Relaxed surfaces of HfGeSe4 (P21/c)

Miller indices refer to the conventional cell with roughly a = 7.3 Å, b = 6.8 Å, c = 13.5 Å, beta = 93.3°. A slab's termination, or an adsorbate's site, needn't be the most stable one. Unless it was free, the lattice is the bulk crystal's, which may come from another functional.

A (011) slab with CO added as an adsorbate (CGe8Hf8OSe32), relaxed in r2SCAN+rVV10 with the first 25 atoms held:
50
Lattice="7.2388 0 0 -0.6588 14.5736 0 0 0 26.8794" pbc="T T F"
Se 6.863 0.149 6.235
Se 2.396 14.296 6.766
Se 2.042 9.038 7.069
Ge 5.026 0.742 7.534
Se 4.782 3.102 7.589
Se 5.688 8.511 7.953
Hf 1.095 0.083 8.408
Se -0.034 11.894 8.457
Se 1.263 2.744 8.675
Hf 0.863 7.586 8.789
Ge 1.875 10.569 8.856
Se 2.736 5.821 9.045
Se 3.818 11.773 9.249
Ge 4.663 7.05 9.561
Se 5.869 0.25 9.76
Hf 5.99 2.87 9.798
Se 6.561 5.612 9.8
Hf 5.705 10.258 10.103
Se 1.027 9.206 10.721
Se 1.634 14.407 10.742
Ge 2.209 2.149 10.809
Se 4.112 3.283 11.534
Se 4.526 8.432 11.462
Se 0.319 2.787 12.16
Se 6.261 11.787 12.219
Se 2.466 11.29 12.844
Se 2.04 6.145 12.906
Se 4.935 0.166 13.637
Ge 4.37 12.424 13.569
Se 5.558 5.387 13.683
Hf 0.836 4.334 14.276
Se 0.007 8.967 14.524
Hf 0.589 11.717 14.576
Se 0.698 14.334 14.625
Ge 1.893 7.515 14.803
Se 2.742 2.81 15.108
Se 3.799 8.786 15.317
Ge 4.679 4.029 15.503
Hf 5.689 7.06 15.676
Se 5.314 11.839 15.705
Se 6.584 2.693 15.932
Hf 5.465 14.512 15.975
Se 0.914 6.059 16.435
Se 1.787 11.472 16.789
Ge 1.534 13.835 16.851
Se 4.486 5.522 17.323
Se 4.161 0.284 17.617
C 6.174 8.397 17.553
Se -0.305 14.407 18.152
O 6.419 9.048 18.44

A (011) slab with CO added as an adsorbate (CGe8Hf8OSe32), relaxed in r2SCAN+rVV10 with the first 25 atoms held:
50
Lattice="7.2388 0 0 -0.6588 14.5736 0 0 0 26.8794" pbc="T T F"
Se 6.863 0.149 6.235
Se 2.396 14.296 6.766
Se 2.042 9.038 7.069
Ge 5.026 0.742 7.534
Se 4.782 3.102 7.589
Se 5.688 8.511 7.953
Hf 1.095 0.083 8.408
Se -0.034 11.894 8.457
Se 1.263 2.744 8.675
Hf 0.863 7.586 8.789
Ge 1.875 10.569 8.856
Se 2.736 5.821 9.045
Se 3.818 11.773 9.249
Ge 4.663 7.05 9.561
Se 5.869 0.25 9.76
Hf 5.99 2.87 9.798
Se 6.561 5.612 9.8
Hf 5.705 10.258 10.103
Se 1.027 9.206 10.721
Se 1.634 14.407 10.742
Ge 2.209 2.149 10.809
Se 4.112 3.283 11.534
Se 4.526 8.432 11.462
Se 0.319 2.787 12.16
Se 6.261 11.787 12.219
Se 2.465 11.295 12.831
Se 2.049 6.098 12.88
Ge 4.369 12.415 13.569
Se 4.943 0.156 13.65
Se 5.551 5.4 13.724
Hf 0.861 4.314 14.287
Se 0.019 8.931 14.471
Hf 0.587 11.674 14.571
Se 0.707 14.3 14.64
Ge 1.912 7.501 14.756
Se 2.759 2.797 15.133
Se 3.83 8.739 15.259
Ge 4.694 4.013 15.545
Hf 5.729 7.031 15.684
Se 5.312 11.813 15.701
Se 6.599 2.67 15.934
Hf 5.474 14.482 15.984
Se 0.94 6.063 16.417
Se 1.785 11.422 16.787
Ge 1.538 13.79 16.862
Se 4.542 5.516 17.358
Se 4.168 0.235 17.63
O 6.126 8.555 17.725
Se -0.301 14.36 18.164
C 6.283 9.407 18.457
